Relaxed structures from a DFT study of Ti(CH3CH(CH3)O)4(NH) adsorbed on N/Ti-terminated TiN(100)

They can include metastable forms and reference structures, such as a clean host or a free molecule. Learned potentials proposed many of the starting structures, and made any amorphous part.

A slab (C12H29N61O4Ti61), relaxed in rev-vdW-DF2 with the first 60 atoms held:
167
Lattice="12.3329 0 0 -5.8037 10.882 0 0 0 27.5" pbc="T T F"
N 0.01 0 6
Ti 7.627 0.363 6
N 2.912 0.726 6
Ti 10.529 1.088 6
N 5.814 1.451 6
Ti 1.098 1.814 6
N 8.716 2.176 6
Ti 4 2.539 6
N -0.715 2.902 6
Ti 6.902 3.265 6
N 2.186 3.627 6
Ti 9.804 3.99 6
N 5.088 4.353 6
Ti 0.373 4.715 6
N 7.99 5.078 6
Ti 3.275 5.441 6
N -1.441 5.804 6
Ti 6.177 6.167 6
N 1.461 6.529 6
Ti -3.255 6.892 6
N 4.363 7.255 6
Ti -0.353 7.617 6
N 7.265 7.98 6
Ti 2.549 8.343 6
N -2.166 8.706 6
Ti 5.451 9.068 6
N 0.736 9.431 6
Ti -3.98 9.794 6
N 3.637 10.156 6
Ti -1.078 10.519 6
Ti 0.01 0 8.115
N 7.627 0.363 8.115
Ti 2.912 0.726 8.115
N 10.529 1.088 8.115
Ti 5.814 1.451 8.115
N 1.098 1.814 8.115
Ti 8.716 2.176 8.115
N 4 2.539 8.115
Ti -0.715 2.902 8.115
N 6.902 3.265 8.115
Ti 2.186 3.627 8.115
N 9.804 3.99 8.115
Ti 5.088 4.353 8.115
N 0.373 4.715 8.115
Ti 7.99 5.078 8.115
N 3.275 5.441 8.115
Ti -1.441 5.804 8.115
N 6.177 6.167 8.115
Ti 1.461 6.529 8.115
N -3.255 6.892 8.115
Ti 4.363 7.255 8.115
N -0.353 7.617 8.115
Ti 7.265 7.98 8.115
N 2.549 8.343 8.115
Ti -2.166 8.706 8.115
N 5.451 9.068 8.115
Ti 0.736 9.431 8.115
N -3.98 9.794 8.115
Ti 3.637 10.156 8.115
N -1.078 10.519 8.115
Ti 7.628 0.361 10.223
Ti 10.547 1.07 10.233
N 5.809 1.448 10.241
Ti 1.111 1.786 10.226
N 8.718 2.174 10.239
Ti 3.977 2.513 10.234
N -0.713 2.899 10.24
Ti 6.898 3.266 10.211
N 2.185 3.62 10.236
Ti 9.799 3.992 10.217
N 5.09 4.354 10.243
Ti 0.383 4.711 10.221
N 7.991 5.084 10.243
Ti 3.275 5.43 10.216
N -1.443 5.806 10.242
Ti 6.199 6.201 10.227
N 1.46 6.531 10.239
Ti -3.267 6.927 10.22
N 4.366 7.255 10.242
Ti -0.372 7.632 10.232
Ti 2.553 8.345 10.223
Ti 5.485 9.076 10.221
N 0.732 9.433 10.24
N 3.642 10.153 10.238
Ti -1.11 10.514 10.223
N 2.904 0.713 10.279
N 7.27 7.989 10.267
N -2.172 8.71 10.268
N -5.787 10.88 10.271
Ti -3.985 9.788 10.351
Ti 5.833 1.453 12.228
Ti 8.716 2.176 12.227
Ti -0.723 2.921 12.224
Ti 2.181 3.643 12.243
Ti 5.093 4.351 12.223
Ti 7.998 5.063 12.231
Ti -1.436 5.787 12.231
Ti 1.461 6.527 12.225
Ti 4.346 7.247 12.227
Ti 0.752 9.435 12.236
Ti 3.622 10.151 12.239
N 1.083 1.842 12.315
N -3.237 6.859 12.317
N 5.418 9.062 12.308
N -1.047 10.534 12.324
Ti 12.283 0.042 12.422
N 7.628 0.366 12.395
N 10.511 1.104 12.369
N 4.019 2.554 12.367
N 6.904 3.266 12.385
N 9.801 3.99 12.392
N 0.373 4.717 12.393
N 3.277 5.441 12.383
N 6.164 6.144 12.382
N -0.335 7.604 12.361
N 2.55 8.336 12.39
Ti -2.106 8.676 12.411
Ti 2.947 0.786 12.453
Ti 7.229 7.925 12.518
N -3.986 9.787 12.504
O 2.826 0.715 14.433
O -2.194 8.807 14.428
H 3.027 3.595 14.522
N 7.315 8.06 14.461
H 3.697 10.698 14.531
O -5.742 10.86 14.451
H 0.626 8.339 14.611
Ti -4.037 9.688 14.616
H -0.883 6.354 14.742
H 1.371 2.894 14.761
H 10.686 2.047 14.884
H 4.624 9.172 14.878
H 5.045 2.142 15.027
H 0.038 9.954 15.149
C 2.374 3.01 15.198
H 7.001 7.385 15.162
C 4.364 10.174 15.246
C 0.054 8.878 15.385
C 11.438 0.105 15.504
C 2.986 1.639 15.5
C -1.374 8.34 15.496
H -2.467 6.468 15.584
C -1.423 6.816 15.589
C 11.132 1.575 15.776
C 4.46 1.754 15.88
H -0.285 2.119 16.047
H 2.275 3.604 16.121
H 4.86 0.771 16.165
H 3.779 10.069 16.174
H 0.594 8.747 16.337
H 2.439 1.213 16.363
H -1.819 8.753 16.417
H 6.107 10.564 16.407
H -0.934 6.466 16.512
O -3.95 9.794 16.464
H 10.414 1.674 16.606
H 4.597 2.446 16.727
H 6.628 8.035 17.466
H 8.288 7.443 17.746
C -4.241 9.601 17.823
C 7.544 8.193 18.055
H -5.028 10.331 18.118
H -2.59 10.871 18.444
H -2.232 9.124 18.515
C -3.01 9.884 18.686
H 7.305 8.034 19.118
H -3.275 9.87 19.754

A slab (C12H29N61O4Ti61), relaxed in rev-vdW-DF2 with the first 60 atoms held:
167
Lattice="12.3329 0 0 -5.8037 10.882 0 0 0 27.5" pbc="T T F"
N 0.01 0 6
Ti 7.627 0.363 6
N 2.912 0.726 6
Ti 10.529 1.088 6
N 5.814 1.451 6
Ti 1.098 1.814 6
N 8.716 2.176 6
Ti 4 2.539 6
N -0.715 2.902 6
Ti 6.902 3.265 6
N 2.186 3.627 6
Ti 9.804 3.99 6
N 5.088 4.353 6
Ti 0.373 4.715 6
N 7.99 5.078 6
Ti 3.275 5.441 6
N -1.441 5.804 6
Ti 6.177 6.167 6
N 1.461 6.529 6
Ti -3.255 6.892 6
N 4.363 7.255 6
Ti -0.353 7.617 6
N 7.265 7.98 6
Ti 2.549 8.343 6
N -2.166 8.706 6
Ti 5.451 9.068 6
N 0.736 9.431 6
Ti -3.98 9.794 6
N 3.637 10.156 6
Ti -1.078 10.519 6
Ti 0.01 0 8.115
N 7.627 0.363 8.115
Ti 2.912 0.726 8.115
N 10.529 1.088 8.115
Ti 5.814 1.451 8.115
N 1.098 1.814 8.115
Ti 8.716 2.176 8.115
N 4 2.539 8.115
Ti -0.715 2.902 8.115
N 6.902 3.265 8.115
Ti 2.186 3.627 8.115
N 9.804 3.99 8.115
Ti 5.088 4.353 8.115
N 0.373 4.715 8.115
Ti 7.99 5.078 8.115
N 3.275 5.441 8.115
Ti -1.441 5.804 8.115
N 6.177 6.167 8.115
Ti 1.461 6.529 8.115
N -3.255 6.892 8.115
Ti 4.363 7.255 8.115
N -0.353 7.617 8.115
Ti 7.265 7.98 8.115
N 2.549 8.343 8.115
Ti -2.166 8.706 8.115
N 5.451 9.068 8.115
Ti 0.736 9.431 8.115
N -3.98 9.794 8.115
Ti 3.637 10.156 8.115
N -1.078 10.519 8.115
Ti 7.619 0.369 10.22
Ti 10.554 1.083 10.232
N 5.808 1.444 10.235
Ti 1.104 1.785 10.226
N 8.719 2.177 10.239
Ti 3.991 2.507 10.23
N -0.71 2.9 10.237
Ti 6.894 3.259 10.218
N 2.186 3.623 10.241
Ti 9.811 3.993 10.228
N 5.088 4.353 10.235
Ti 0.366 4.713 10.228
N 7.99 5.082 10.241
Ti 3.282 5.447 10.218
N -1.446 5.806 10.237
Ti 6.186 6.198 10.23
N 1.458 6.529 10.239
Ti -3.26 6.921 10.226
N 4.368 7.261 10.235
Ti -0.377 7.622 10.232
Ti 2.558 8.336 10.22
Ti 5.48 9.072 10.229
N 0.733 9.43 10.242
N 3.64 10.158 10.242
Ti -1.107 10.515 10.228
N 2.905 0.715 10.274
N 7.272 7.991 10.274
N -2.173 8.71 10.274
Ti -3.98 9.794 10.304
N -5.787 10.878 10.274
Ti 5.827 1.452 12.245
Ti 8.713 2.176 12.225
Ti -0.718 2.913 12.246
Ti 2.186 3.643 12.225
Ti 5.088 4.353 12.214
Ti 7.991 5.062 12.225
Ti -1.438 5.792 12.245
Ti 1.464 6.53 12.225
Ti 4.35 7.253 12.245
Ti 0.75 9.431 12.226
Ti 3.623 10.157 12.226
N 1.102 1.843 12.323
N -3.258 6.862 12.323
N 5.423 9.073 12.322
N -1.049 10.514 12.322
Ti 12.302 0.032 12.423
N 7.628 0.363 12.392
Ti 2.942 0.765 12.422
N 10.511 1.093 12.363
N 4.004 2.557 12.359
N 6.901 3.266 12.385
N 9.797 3.987 12.391
N 0.379 4.719 12.391
N 3.276 5.439 12.385
N 6.173 6.148 12.359
N -0.334 7.613 12.364
Ti 7.234 7.94 12.423
N 2.549 8.343 12.392
Ti -2.126 8.674 12.423
N -3.98 9.794 12.455
O 0.122 0.034 14.456
O 2.947 0.613 14.456
H 5.409 2.193 14.472
H 10.88 2.503 14.482
H -0.697 6.209 14.48
H 4.771 6.51 14.474
O 7.232 8.09 14.456
O -2.279 8.671 14.456
H 5.561 0.401 14.734
H 0.339 2.645 14.739
H -2.489 6.059 14.734
H 4.62 8.301 14.74
Ti -3.981 9.794 14.799
H 9.779 0.257 14.905
H 3.167 3.286 14.905
H 7.011 5.415 14.901
H 0.394 8.459 14.915
C 5.199 1.349 15.158
C -0.609 2.286 15.165
C -1.543 6.421 15.162
C 4.982 7.352 15.162
C 11.806 0.791 15.487
C 3.705 1.261 15.485
C 6.477 7.44 15.486
C -1.632 7.915 15.488
C 10.43 0.209 15.797
C 3.123 2.636 15.797
C 7.059 6.064 15.794
C -0.26 8.5 15.805
H 5.779 1.551 16.073
H 2.08 2.55 16.129
H -0.806 2.864 16.082
H -1.345 5.841 16.079
H 8.103 6.149 16.122
H 4.403 7.148 16.077
H -0.351 9.544 16.135
H 4.712 10.047 16.124
H 3.591 0.626 16.381
H 0.108 0.673 16.384
H -2.271 8.028 16.382
H 6.592 8.073 16.383
N -3.98 9.795 16.524
H 9.94 0.785 16.598
H 3.702 3.128 16.596
H 6.483 5.572 16.595
H 0.23 7.924 16.606
H -3.978 9.795 17.548

A slab (C12H29N61O4Ti61), relaxed in rev-vdW-DF2 with the first 60 atoms held:
167
Lattice="12.3329 0 0 -5.8037 10.882 0 0 0 27.5" pbc="T T F"
N 0.01 0 6
Ti 7.627 0.363 6
N 2.912 0.726 6
Ti 10.529 1.088 6
N 5.814 1.451 6
Ti 1.098 1.814 6
N 8.716 2.176 6
Ti 4 2.539 6
N -0.715 2.902 6
Ti 6.902 3.265 6
N 2.186 3.627 6
Ti 9.804 3.99 6
N 5.088 4.353 6
Ti 0.373 4.715 6
N 7.99 5.078 6
Ti 3.275 5.441 6
N -1.441 5.804 6
Ti 6.177 6.167 6
N 1.461 6.529 6
Ti -3.255 6.892 6
N 4.363 7.255 6
Ti -0.353 7.617 6
N 7.265 7.98 6
Ti 2.549 8.343 6
N -2.166 8.706 6
Ti 5.451 9.068 6
N 0.736 9.431 6
Ti -3.98 9.794 6
N 3.637 10.156 6
Ti -1.078 10.519 6
Ti 0.01 0 8.115
N 7.627 0.363 8.115
Ti 2.912 0.726 8.115
N 10.529 1.088 8.115
Ti 5.814 1.451 8.115
N 1.098 1.814 8.115
Ti 8.716 2.176 8.115
N 4 2.539 8.115
Ti -0.715 2.902 8.115
N 6.902 3.265 8.115
Ti 2.186 3.627 8.115
N 9.804 3.99 8.115
Ti 5.088 4.353 8.115
N 0.373 4.715 8.115
Ti 7.99 5.078 8.115
N 3.275 5.441 8.115
Ti -1.441 5.804 8.115
N 6.177 6.167 8.115
Ti 1.461 6.529 8.115
N -3.255 6.892 8.115
Ti 4.363 7.255 8.115
N -0.353 7.617 8.115
Ti 7.265 7.98 8.115
N 2.549 8.343 8.115
Ti -2.166 8.706 8.115
N 5.451 9.068 8.115
Ti 0.736 9.431 8.115
N -3.98 9.794 8.115
Ti 3.637 10.156 8.115
N -1.078 10.519 8.115
Ti 7.623 0.366 10.218
Ti 10.549 1.075 10.229
N 5.808 1.448 10.241
Ti 1.112 1.786 10.225
N 8.719 2.175 10.241
Ti 3.979 2.512 10.235
N -0.713 2.9 10.242
Ti 6.898 3.265 10.212
N 2.186 3.62 10.236
Ti 9.8 3.994 10.218
N 5.09 4.354 10.243
Ti 0.383 4.714 10.222
N 7.991 5.084 10.243
Ti 3.275 5.431 10.216
N -1.444 5.806 10.241
Ti 6.198 6.2 10.227
N 1.459 6.53 10.238
Ti -3.267 6.927 10.22
N 4.367 7.256 10.243
Ti -0.374 7.63 10.232
Ti 2.55 8.339 10.219
Ti 5.488 9.073 10.219
N 0.731 9.434 10.24
N 3.641 10.153 10.241
Ti -1.112 10.514 10.223
N 2.904 0.713 10.28
N 7.27 7.989 10.266
N -2.172 8.71 10.27
Ti -3.984 9.787 10.347
N -5.788 10.879 10.268
Ti 5.832 1.452 12.23
Ti 8.717 2.175 12.23
Ti -0.722 2.919 12.223
Ti 2.181 3.642 12.244
Ti 5.092 4.351 12.224
Ti 7.998 5.061 12.23
Ti -1.437 5.789 12.233
Ti 1.461 6.528 12.225
Ti 4.346 7.251 12.229
Ti 0.752 9.436 12.231
Ti 3.618 10.151 12.224
N 1.085 1.842 12.314
N -3.237 6.859 12.314
N 5.412 9.063 12.316
N -1.047 10.533 12.326
Ti 12.295 0.032 12.414
N 7.63 0.365 12.393
N 10.513 1.101 12.373
N 4.017 2.554 12.368
N 6.904 3.265 12.385
N 9.802 3.989 12.391
N 0.373 4.717 12.393
N 3.277 5.442 12.383
N 6.164 6.144 12.38
N -0.335 7.607 12.361
N 2.55 8.34 12.391
Ti -2.107 8.681 12.416
Ti 2.945 0.784 12.456
Ti 7.235 7.923 12.512
N -3.987 9.787 12.507
O 2.813 0.706 14.436
O -2.203 8.804 14.434
O -5.764 10.854 14.441
H 3.002 3.59 14.527
N 7.327 8.047 14.452
H 0.569 8.274 14.647
Ti -4.06 9.686 14.639
H 10.459 0.633 14.714
H -0.917 6.278 14.652
H 1.362 2.867 14.807
H 5.046 2.165 14.964
H 6.938 7.401 15.143
H 4.716 9.043 15.09
C 2.374 2.995 15.219
C 11.266 0.184 15.326
H -2.587 6.386 15.326
H 0.027 9.817 15.389
C 3.009 1.63 15.499
C -1.541 6.697 15.465
C -1.445 8.223 15.491
C 0 8.721 15.48
C 4.495 1.757 15.828
C 4.931 9.755 15.901
H -0.439 2.166 15.952
H 4.915 0.775 16.086
H 2.292 3.584 16.146
H 2.498 1.201 16.38
C 11.642 1.195 16.404
H -1.161 6.264 16.405
H 0.513 8.44 16.414
H -1.912 8.575 16.425
O -3.981 9.751 16.481
H 4.002 9.944 16.463
H 5.663 9.289 16.575
H 4.652 2.437 16.681
H 0.18 0.845 16.976
H 10.8 1.348 17.096
H 7.172 7.546 17.445
H -3.412 7.417 17.758
C -4.184 9.45 17.838
C 7.999 7.943 18.05
H -5.133 9.933 18.161
H -2.091 9.574 18.418
H 2.833 0.239 18.521
C -3.054 10.037 18.685
H 7.79 7.722 19.107
H -3.239 9.861 19.756

A slab (C12H29N61O4Ti61), relaxed in rev-vdW-DF2 with the first 60 atoms held:
167
Lattice="12.3329 0 0 -5.8037 10.882 0 0 0 27.5" pbc="T T F"
N 0.01 0 6
Ti 7.627 0.363 6
N 2.912 0.726 6
Ti 10.529 1.088 6
N 5.814 1.451 6
Ti 1.098 1.814 6
N 8.716 2.176 6
Ti 4 2.539 6
N -0.715 2.902 6
Ti 6.902 3.265 6
N 2.186 3.627 6
Ti 9.804 3.99 6
N 5.088 4.353 6
Ti 0.373 4.715 6
N 7.99 5.078 6
Ti 3.275 5.441 6
N -1.441 5.804 6
Ti 6.177 6.167 6
N 1.461 6.529 6
Ti -3.255 6.892 6
N 4.363 7.255 6
Ti -0.353 7.617 6
N 7.265 7.98 6
Ti 2.549 8.343 6
N -2.166 8.706 6
Ti 5.451 9.068 6
N 0.736 9.431 6
Ti -3.98 9.794 6
N 3.637 10.156 6
Ti -1.078 10.519 6
Ti 0.01 0 8.115
N 7.627 0.363 8.115
Ti 2.912 0.726 8.115
N 10.529 1.088 8.115
Ti 5.814 1.451 8.115
N 1.098 1.814 8.115
Ti 8.716 2.176 8.115
N 4 2.539 8.115
Ti -0.715 2.902 8.115
N 6.902 3.265 8.115
Ti 2.186 3.627 8.115
N 9.804 3.99 8.115
Ti 5.088 4.353 8.115
N 0.373 4.715 8.115
Ti 7.99 5.078 8.115
N 3.275 5.441 8.115
Ti -1.441 5.804 8.115
N 6.177 6.167 8.115
Ti 1.461 6.529 8.115
N -3.255 6.892 8.115
Ti 4.363 7.255 8.115
N -0.353 7.617 8.115
Ti 7.265 7.98 8.115
N 2.549 8.343 8.115
Ti -2.166 8.706 8.115
N 5.451 9.068 8.115
Ti 0.736 9.431 8.115
N -3.98 9.794 8.115
Ti 3.637 10.156 8.115
N -1.078 10.519 8.115
Ti 7.601 0.353 10.228
Ti 10.523 1.083 10.227
Ti 1.119 1.803 10.23
N 8.711 2.174 10.235
Ti 4.005 2.508 10.227
N -0.715 2.898 10.238
Ti 6.885 3.237 10.227
N 2.188 3.625 10.24
Ti 9.804 3.999 10.219
N 5.086 4.346 10.241
Ti 0.366 4.717 10.224
N 7.989 5.079 10.237
Ti 3.276 5.435 10.22
N -1.437 5.811 10.236
Ti 6.18 6.166 10.213
N 1.459 6.532 10.242
Ti -3.233 6.916 10.23
N 4.36 7.255 10.238
Ti -0.363 7.645 10.229
N 7.269 7.986 10.242
Ti 2.533 8.362 10.232
Ti 5.448 9.07 10.223
Ti -3.948 9.801 10.226
N 3.633 10.159 10.238
N -5.79 10.88 10.242
N 2.919 0.721 10.272
N 5.808 1.441 10.271
N -2.159 8.716 10.274
N 0.729 9.434 10.275
Ti -1.077 10.52 10.302
Ti 8.725 2.186 12.225
Ti -0.72 2.901 12.223
Ti 2.183 3.637 12.239
Ti 5.085 4.367 12.227
Ti 7.986 5.079 12.217
Ti -1.439 5.792 12.245
Ti 1.466 6.516 12.227
Ti 4.364 7.25 12.224
Ti 7.252 7.978 12.23
Ti 3.649 10.158 12.246
Ti 6.527 10.877 12.234
N 7.653 0.375 12.32
N 3.995 2.57 12.332
N -0.336 7.594 12.324
N -4.008 9.785 12.335
Ti 2.87 0.748 12.418
N 10.53 1.093 12.392
Ti 5.832 1.48 12.417
N 1.082 1.818 12.353
N 6.91 3.279 12.359
N 9.799 3.991 12.383
N 0.371 4.713 12.391
N 3.277 5.441 12.392
N 6.177 6.165 12.389
N -3.268 6.882 12.356
N 2.56 8.326 12.363
Ti -2.185 8.669 12.423
N 5.451 9.063 12.39
Ti 0.783 9.408 12.429
N -1.076 10.521 12.459
O -2.056 8.744 14.448
O 2.986 0.692 14.451
O 5.762 1.421 14.474
H 1.337 3.102 14.541
H -2.287 5.814 14.471
H 3.623 9.169 14.49
O 0.715 9.547 14.461
H 0.177 0.967 14.643
H 8.291 2.305 14.605
H 6.028 3.437 14.742
H 2.994 10.86 14.685
H -0.652 6.546 14.77
H 8.008 7.242 14.808
Ti -1.076 10.529 14.826
H 3.072 3.236 15.01
H 2.046 7.242 14.978
C 3.072 9.865 15.148
C -1.668 6.412 15.168
C 6.22 2.493 15.301
C 2.094 2.822 15.296
C 0.784 0.668 15.516
C 2.175 1.3 15.462
C 7.724 2.394 15.547
C -2.318 7.768 15.465
C 1.683 9.321 15.495
H -4.945 10.454 15.546
C -3.816 7.624 15.71
C 1.742 7.84 15.855
H -4.256 8.589 15.992
H 8.094 3.293 16.064
H -1.592 5.814 16.091
H 3.68 9.974 16.061
H 7.952 1.512 16.164
H 1.784 3.3 16.24
H 0.764 7.489 16.208
H 0.243 1.006 16.414
H 2.685 1.081 16.417
H -1.854 8.172 16.382
H 1.312 9.875 16.376
H 4.416 2.635 16.52
H 8.328 6.906 16.526
N -1.121 10.449 16.542
C 5.503 2.593 16.643
H 2.483 7.664 16.652
H 5.831 3.512 17.155
H 5.737 1.726 17.274
H -1.176 10.386 17.562
